Relaxed structures: Pm-3m BaMoO3(100) on P4/mmm MnPt(001)

1 cell of BaMoO3(100) on 1 of MnPt(001), with [001] along [110]; the film is strained by −0.8% and −0.8% in the plane and +0.8% along its normal. The learned potential PET-MAD placed the film on the substrate, for up to three pairs of terminations. DFT then relaxed up to 6 Å on each side of the interface, with the rest of the substrate held and the rest of the film rigid, and the same atoms of each slab alone.

The interface (3 Ba, 8 Mn, 3 Mo, 9 O and 8 Pt atoms), relaxed in r2SCAN+rVV10:
31
Lattice="3.9959 0 0 0 3.9959 0 0 0 38.4" pbc="T T F"
Pt 1.998 0 6.807
Pt 0 1.998 6.807
Mn 0 0 8.632
Mn 1.998 1.998 8.632
Pt 1.998 0 10.456
Pt 0 1.998 10.456
Mn 0 0 12.28
Mn 1.998 1.998 12.28
Pt 1.998 0 14.105
Pt 0 1.998 14.105
Mn 0 0.001 15.921
Mn 1.998 1.998 15.921
Pt 0 1.999 17.744
Pt 1.998 0.001 17.77
Mn 3.996 0.001 19.533
Mn 1.998 1.999 19.53
Mo 1.996 0.001 21.403
O 3.994 0 21.463
O 1.996 1.998 21.463
O 1.996 0.001 23.486
Ba 3.993 1.999 23.458
Mo 1.996 0.001 25.534
O 3.994 0.001 25.536
O 1.995 1.999 25.538
O 1.998 0.003 27.582
Ba 3.991 1.997 27.584
Mo 1.996 0 29.629
O 3.995 0 29.647
O 1.999 1.997 29.648
Ba 0.001 1.998 31.587
O 1.997 3.995 31.655

The strained slab of Pm-3m BaMoO3(100) alone (3 Ba, 3 Mo and 9 O atoms), relaxed in r2SCAN+rVV10:
15
Lattice="3.9959 0 0 0 3.9959 0 0 0 24" pbc="T T F"
O 3.994 0.001 6.933
O 1.995 2 6.933
Mo 1.996 0 7.006
Ba 3.993 1.999 8.861
O 1.996 0.002 8.976
Mo 1.996 0.001 11
O 3.993 0.001 10.992
O 1.995 1.999 10.992
O 1.997 0.004 12.999
Ba 3.991 1.997 13.002
Mo 1.996 0 15.046
O 3.995 0.001 15.065
O 1.999 1.998 15.065
Ba 0 1.998 17.005
O 1.997 3.995 17.072
